Crystal record: La2Ta2C3 (C2/m)

La2Ta2C3 was modelled from Y2Mo2C3 (C2/m; itself a constructed crystal) by replacing Y by La, then replacing Mo by Ta.

VASP relaxed the cell in r2SCAN, with PBE PAW potentials (C, La, Ta_pv), a 520 eV cutoff, Gaussian smearing of 0.1 eV. A copy was also relaxed with PBEsol (VASP), the machine-learned potential PET-OMat-S and optPBE-vdW (VASP).

Computing times, on virtual CPUs of a shared Intel Xeon server
Method | k-points | One run
r2SCAN (VASP) | 10×7×10 | 4.5 min on 12 CPUs
PBEsol (VASP) | 10×7×10 | 2.2 min on 4 CPUs
optPBE-vdW (VASP) | 10×7×10 | 3.2 min on 4 CPUs
PET-OMat-S | n/a | under 1 s on 1 CPU
One run is the wall time to compute the 7-atom cell from scratch, at fixed geometry with those k-points, plus any analysis of its bands, orbitals and charges, which differs between methods.

The formation energy's elemental references include diamond-cubic C. optPBE-vdW is a nonlocal van der Waals functional whose exchange was fitted to molecular dimers. The density of states is a broadened average over interpolated bands, and can be 20% or more from the value at the Fermi level itself.

Property | r2SCAN | PBEsol | PET-OMat-S | optPBE-vdW
Formation energy (eV/atom) | −0.458 | −0.317 | −0.348 | −0.411
Volume per atom (Å³) | 17.61 | 17.04 | 17.60 | 17.77
Bulk modulus (GPa) | n/a | n/a | 120 | n/a
Density of states at E_F (states/eV per atom) | 0.59 | 0.69 | n/a | 0.69

It has no band gap in r2SCAN, and the states at the Fermi level are mainly Ta d and La d.

At 0 K, PET-OMat-S finds no imaginary vibration in a supercell of 14 atoms.

The crystal is monoclinic (C2/m). Its primitive cell in POSCAR format:
La2Ta2C3
1.0
-3.4934 0 0
0 -6.0851 0.117
1.7467 2.7685 5.7461
C La Ta
3 2 2
Direct
0 0 0
0.2565 0.7163 0.5129
0.7435 0.2837 0.4871
0.3974 0.1925 0.7948
0.6026 0.8075 0.2052
0.1559 0.3195 0.3119
0.8441 0.6805 0.6881